Relaxed structures: Pnma LaBO3(100) on Pna21 LiB3O5(210)

2 cells of LaBO3(100) on 1 of LiB3O5(210), with [010] along [001]; the film is strained by +2.3% and +1.2% in the plane and −2.2% along its normal. The learned potential PET-MAD placed the film on the substrate, for up to three pairs of terminations. DFT then relaxed up to 6 Å on each side of the interface, with the rest of the substrate held and the rest of the film rigid, and the same atoms of each slab alone.

The interface (88 B, 28 La, 20 Li and 184 O atoms), relaxed in r2SCAN+rVV10:
320
Lattice="5.168 0 0 0 16.8438 0 0 0 51.2" pbc="T T F"
O 3.426 4.439 6.778
O 3.612 12.521 6.878
O 3.729 10.163 7.176
B 3.021 11.357 7.244
B 4.296 5.191 7.329
O 4.196 6.616 7.492
Li 2.205 3.396 7.615
O 0.193 13.895 7.744
O 1.8 11.367 7.88
B 4.428 12.935 7.918
O 5.082 1.694 8.01
O 0.332 4.688 7.988
Li 0.549 16.655 7.972
B 3.923 1.159 8.341
B 4.987 7.312 8.313
B 3.617 9.381 8.272
O 3.767 16.631 8.292
O 2.139 14.933 8.364
B 1.214 5.454 8.7
O 4.648 8.595 8.717
B 1.195 14.037 8.682
O 2.824 1.942 8.828
O 1.006 6.825 8.854
B 1.694 10.603 9.014
O 2.526 9.473 9.122
O 4.312 12.275 9.112
B 2.829 15.93 9.137
Li 4.977 3.137 9.252
O 2.229 4.81 9.281
B 1.88 1.34 9.665
O 1.772 16.823 9.659
O 1.193 13.324 9.865
O 0.891 10.914 10.043
Li 2.338 7.727 10.085
B 0.207 12.279 10.103
O 3.556 15.333 10.297
O 1.12 2.1 10.518
B 2.856 5.01 10.555
O 3.618 6.305 10.569
O 3.818 3.918 10.781
Li 5.092 9.418 10.789
O 4.454 0.597 10.962
B 4.419 16.096 11.025
Li 2.527 13.986 11.258
O 4.805 12.433 11.443
O 0.163 7.608 11.498
B 0.321 1.435 11.564
O 1.818 5.117 11.576
B 4.416 6.551 11.641
B 3.802 3.242 11.947
O 2.232 8.499 11.937
O 3.807 10.304 11.906
B 3.802 11.661 11.949
O 0.155 15.417 11.854
O 1.223 0.64 12.434
O 4.816 2.445 12.404
B 1.218 7.702 12.393
B 1.218 16.127 12.391
O 2.729 12.377 12.469
B 1.827 4.379 12.698
O 2.729 3.32 12.828
O 4.386 5.855 12.789
B 2.857 9.536 12.754
O 2.232 15.325 12.841
Li 5.16 13.816 13.026
O 1.802 10.372 13.329
B 1.827 11.721 13.31
Li 2.576 1.51 13.603
O 1.223 7.041 13.579
O 1.026 4.643 13.77
B 0.273 5.919 13.802
O 3.61 8.908 13.864
O 1.026 12.504 14.088
B 2.857 15.493 14.15
O 3.61 16.768 14.182
Li 5.16 3.058 14.349
O 3.807 14.371 14.373
B 4.411 9.691 14.642
O 4.386 11.04 14.623
Li 2.576 7.596 14.926
O 0.145 1.248 15.124
O 4.816 6.086 15.112
B 0.273 11.876 15.198
O 1.802 15.557 15.163
B 4.411 0.189 15.254
O 2.232 2.123 15.549
O 3.807 3.928 15.518
O 0.145 9.035 15.483
B 3.802 5.285 15.561
B 3.802 13.71 15.559
B 1.218 1.326 16.005
B 1.218 9.751 16.003
O 1.223 11.107 16.046
O 4.816 12.913 16.015
O 2.729 6.001 16.081
B 1.827 14.847 16.31
B 2.857 3.16 16.366
O 2.729 13.788 16.44
O 4.386 16.323 16.401
O 2.232 8.95 16.452
Li 5.16 7.44 16.638
O 1.802 3.996 16.941
B 1.827 5.345 16.922
O 1.223 0.665 17.191
Li 2.576 11.977 17.215
O 1.026 15.111 17.382
B 0.273 16.387 17.414
O 3.61 2.532 17.476
O 1.026 6.128 17.7
B 2.857 9.117 17.762
O 3.61 10.393 17.794
O 3.807 7.995 17.985
Li 5.16 13.526 17.961
O 4.386 4.664 18.235
B 4.411 3.315 18.254
Li 2.576 1.22 18.538
O 0.145 11.716 18.736
O 4.816 16.554 18.723
B 0.273 5.5 18.81
O 1.802 9.181 18.775
B 4.411 10.657 18.866
O 0.145 2.659 19.095
O 3.807 14.396 19.13
B 3.802 7.334 19.171
O 2.232 12.591 19.16
B 3.802 15.753 19.173
O 4.803 6.525 19.629
B 1.221 11.801 19.618
B 1.201 3.358 19.66
O 1.216 4.722 19.664
O 2.743 16.484 19.7
B 1.834 8.482 19.92
O 4.405 9.921 19.992
B 2.838 13.649 19.985
O 2.736 7.419 20.051
O 2.185 2.561 20.169
Li 5.083 1.038 20.316
O 1.766 14.488 20.498
B 1.815 15.834 20.524
Li 2.711 5.505 20.631
O 1.227 11.135 20.798
O 1.042 8.739 21.001
B 0.275 10.035 21.01
O 3.551 13.044 21.129
O 1.012 16.62 21.297
B 2.794 2.672 21.504
O 3.542 3.989 21.5
Li 5.073 7.201 21.495
O 3.746 1.581 21.74
B 4.389 13.815 21.896
O 4.371 15.164 21.855
O 0.1 5.407 22.307
O 4.812 10.225 22.296
Li 2.469 11.891 22.35
B 0.281 15.975 22.422
O 1.742 2.695 22.502
B 4.387 4.312 22.512
O 2.266 6.281 22.58
O 3.716 8.135 22.671
O 0.102 13.148 22.735
B 3.812 9.52 22.818
B 3.822 0.961 22.962
B 1.255 5.455 23.065
B 2.542 7.522 23.079
O 1.25 15.199 23.191
O 4.854 0.153 23.31
B 1.191 13.838 23.313
O 2.819 10.19 23.509
B 1.844 2.113 23.721
O 4.431 3.655 23.68
O 1.628 8.165 23.844
O 2.821 1.133 23.946
O 2.083 13.07 23.957
B 1.704 9.539 24.091
O 1.433 4.73 24.156
Li 0.158 11.905 24.34
B 0.345 3.806 24.623
Li 2.35 15.817 24.666
O 1.044 2.498 24.788
O 0.808 10.152 24.829
O 3.802 6.512 25.666
O 4.925 13.134 25.728
B 4.951 14.502 25.718
O 3.784 15.231 25.716
B 4.991 5.914 25.844
O 5.055 4.447 25.854
O 0.972 15.194 25.897
O 0.942 6.583 26.178
La 4.988 0.447 26.528
La 2.406 13.154 26.471
La 2.435 4.71 26.695
La 5.063 8.777 26.665
O 2.419 0.415 27.325
O 3.636 10.898 27.333
O 3.609 2.472 27.404
O 2.458 8.829 27.398
B 2.418 1.781 27.478
B 2.453 10.213 27.461
O 1.234 2.457 27.599
O 1.261 10.883 27.553
O 3.864 5.44 28.511
O 1.015 13.89 28.516
O 3.801 13.902 28.473
B 4.997 14.588 28.453
O 4.993 15.971 28.52
B 5.063 6.12 28.571
O 1.067 5.406 28.668
O 5.048 7.495 28.679
La 5.005 11.719 29.339
La 5.012 3.222 29.416
La 2.415 15.869 29.424
La 2.433 7.488 29.495
O 1.239 1.213 30.345
O 3.614 1.205 30.297
O 2.437 3.274 30.315
O 1.243 9.66 30.34
O 3.619 9.67 30.291
B 2.426 10.365 30.342
O 2.426 11.734 30.281
B 2.429 1.904 30.359
B 5.009 5.995 31.332
B 5.009 14.416 31.332
O 5.009 4.628 31.404
O 1.034 6.688 31.36
O 3.816 6.688 31.359
O 5.009 13.05 31.404
O 1.034 15.109 31.36
O 3.816 15.11 31.359
La 5.01 0.464 32.236
La 5.01 8.886 32.236
La 2.424 4.675 32.302
La 2.424 13.097 32.302
O 2.423 0.417 33.134
O 2.423 8.839 33.134
B 2.425 1.783 33.204
O 1.234 2.478 33.178
O 3.619 2.474 33.176
B 2.425 10.205 33.204
O 1.234 10.9 33.178
O 3.619 10.896 33.176
O 1.034 5.444 34.202
O 3.817 5.441 34.202
B 5.008 6.136 34.172
O 5.006 7.502 34.236
O 1.034 13.866 34.202
O 3.817 13.863 34.202
B 5.008 14.558 34.172
O 5.006 15.924 34.236
La 5.008 3.246 35.075
La 2.426 7.457 35.138
La 5.008 11.668 35.075
La 2.426 15.879 35.138
O 1.233 1.231 36.011
O 3.619 1.236 36.015
B 2.425 1.925 36.043
O 2.422 3.292 35.978
O 1.233 9.653 36.011
O 3.619 9.658 36.015
B 2.425 10.347 36.043
O 2.422 11.714 35.978
B 5.009 5.995 37.009
O 1.034 6.688 37.036
O 3.816 6.688 37.036
B 5.009 14.416 37.009
O 1.034 15.109 37.036
O 3.816 15.11 37.036
O 5.009 4.628 37.081
O 5.009 13.05 37.081
La 5.01 0.464 37.913
La 5.01 8.886 37.913
La 2.424 4.675 37.979
La 2.424 13.097 37.979
O 2.423 0.417 38.811
O 2.423 8.839 38.811
B 2.425 1.783 38.881
O 1.234 2.478 38.855
O 3.619 2.474 38.853
B 2.425 10.205 38.881
O 1.234 10.9 38.855
O 3.619 10.896 38.853
O 3.821 5.447 39.895
O 1.031 5.452 39.893
B 5.008 6.149 39.868
O 5.006 7.516 39.931
O 1.031 13.874 39.893
O 3.821 13.869 39.895
B 5.008 14.571 39.868
O 5.006 15.938 39.931
La 5.008 3.268 40.716
La 5.008 11.69 40.716
La 2.428 7.482 40.898
La 2.428 15.904 40.898
O 3.619 1.247 41.648
O 2.424 3.305 41.555
O 3.619 9.668 41.648
O 2.424 11.727 41.555
O 1.231 1.244 41.651
B 2.425 1.922 41.679
O 1.231 9.666 41.651
B 2.425 10.344 41.679
O 5.013 4.648 42.725
B 5.012 6.033 42.743
O 5.013 13.07 42.725
B 5.012 14.455 42.743
O 1.04 6.702 42.804
O 3.816 6.7 42.804
O 1.04 15.124 42.804
O 3.816 15.122 42.804
La 2.421 4.538 43.479
La 2.421 12.96 43.479
La 5.007 0.691 43.654
La 5.007 9.113 43.654
O 1.249 2.59 44.334
O 3.607 2.593 44.319
O 1.249 11.012 44.334
O 3.607 11.014 44.319
O 2.434 0.507 44.423
B 2.429 1.861 44.446
O 2.434 8.929 44.423
B 2.429 10.283 44.446

The strained slab of Pnma LaBO3(100) alone (28 B, 28 La and 84 O atoms), relaxed in r2SCAN+rVV10:
140
Lattice="5.168 0 0 0 16.8438 0 0 0 32" pbc="T T F"
O 5.114 4.712 6.65
B 5.053 6.065 6.654
O 4.985 13.133 6.657
B 5.003 14.486 6.657
O 1.04 6.83 6.777
O 3.856 6.76 6.761
O 1.018 15.207 6.77
O 3.833 15.227 6.771
La 2.421 4.899 7.45
La 2.435 13.322 7.451
La 5.013 0.325 7.614
La 5.014 8.747 7.614
O 1.231 2.482 8.305
O 3.622 2.496 8.285
O 1.232 10.905 8.293
O 3.623 10.916 8.299
O 2.438 0.437 8.367
B 2.43 1.821 8.353
O 2.437 8.858 8.367
B 2.431 10.243 8.354
B 5.015 6.132 9.434
B 5.016 14.554 9.434
O 1.043 5.459 9.452
O 3.822 5.454 9.452
O 1.041 13.877 9.452
O 3.819 13.881 9.452
O 5.012 7.513 9.558
O 5.018 15.935 9.558
La 5.012 3.269 10.22
La 5.014 11.691 10.219
La 2.43 7.481 10.401
La 2.43 15.903 10.401
O 1.24 1.236 11.218
O 3.621 1.238 11.213
B 2.43 1.934 11.238
O 2.429 3.301 11.167
O 1.24 9.659 11.215
O 3.621 9.659 11.216
B 2.43 10.356 11.238
O 2.43 11.723 11.167
B 5.013 5.986 12.23
B 5.013 14.408 12.23
O 5.014 4.62 12.302
O 1.038 6.679 12.258
O 3.821 6.679 12.257
O 5.014 13.042 12.302
O 1.038 15.101 12.258
O 3.821 15.101 12.257
La 5.014 0.455 13.134
La 5.014 8.877 13.134
La 2.428 4.666 13.2
La 2.428 13.088 13.2
O 2.428 0.408 14.032
O 2.428 8.83 14.032
B 2.429 1.775 14.102
O 1.238 2.469 14.076
O 3.623 2.465 14.074
B 2.429 10.196 14.102
O 1.238 10.891 14.076
O 3.623 10.887 14.074
O 1.038 5.435 15.1
O 3.821 5.433 15.1
B 5.013 6.127 15.07
O 5.011 7.493 15.134
O 1.038 13.857 15.1
O 3.821 13.854 15.1
B 5.013 14.549 15.07
O 5.011 15.915 15.134
La 5.012 3.237 15.973
La 2.43 7.448 16.036
La 5.012 11.659 15.973
La 2.43 15.87 16.036
O 1.237 1.222 16.909
O 3.623 1.227 16.913
B 2.429 1.917 16.941
O 2.427 3.283 16.876
O 1.237 9.644 16.909
O 3.623 9.649 16.913
B 2.429 10.338 16.941
O 2.427 11.705 16.876
B 5.013 5.986 17.907
O 1.038 6.679 17.934
O 3.821 6.679 17.934
B 5.013 14.408 17.907
O 1.038 15.101 17.934
O 3.821 15.101 17.934
O 5.014 4.62 17.979
O 5.014 13.042 17.979
La 5.014 0.455 18.811
La 5.014 8.877 18.811
La 2.428 4.666 18.877
La 2.428 13.088 18.877
O 2.428 0.408 19.709
O 2.428 8.83 19.709
B 2.429 1.775 19.779
O 1.238 2.469 19.753
O 3.623 2.465 19.751
B 2.429 10.196 19.779
O 1.238 10.891 19.753
O 3.623 10.887 19.751
O 1.035 5.443 20.791
O 3.825 5.438 20.793
B 5.013 6.14 20.765
O 5.01 7.507 20.828
O 1.035 13.865 20.791
O 3.825 13.86 20.793
B 5.013 14.562 20.765
O 5.01 15.929 20.828
La 5.012 3.26 21.614
La 5.012 11.681 21.614
La 2.432 7.473 21.795
La 2.432 15.895 21.795
O 1.236 1.236 22.549
O 3.624 1.238 22.546
O 2.428 3.296 22.453
O 1.236 9.658 22.549
O 3.624 9.66 22.546
O 2.428 11.718 22.453
B 2.429 1.913 22.578
B 2.429 10.335 22.578
O 5.017 4.639 23.623
B 5.016 6.024 23.641
O 5.017 13.061 23.623
B 5.016 14.446 23.641
O 1.044 6.693 23.702
O 3.82 6.691 23.702
O 1.044 15.115 23.702
O 3.82 15.113 23.702
La 2.425 4.529 24.377
La 2.425 12.951 24.377
La 5.011 0.682 24.552
La 5.011 9.104 24.552
O 1.253 2.581 25.232
O 3.611 2.584 25.217
O 1.253 11.003 25.232
O 3.611 11.006 25.217
O 2.438 0.498 25.322
B 2.433 1.852 25.344
O 2.438 8.92 25.322
B 2.433 10.274 25.344
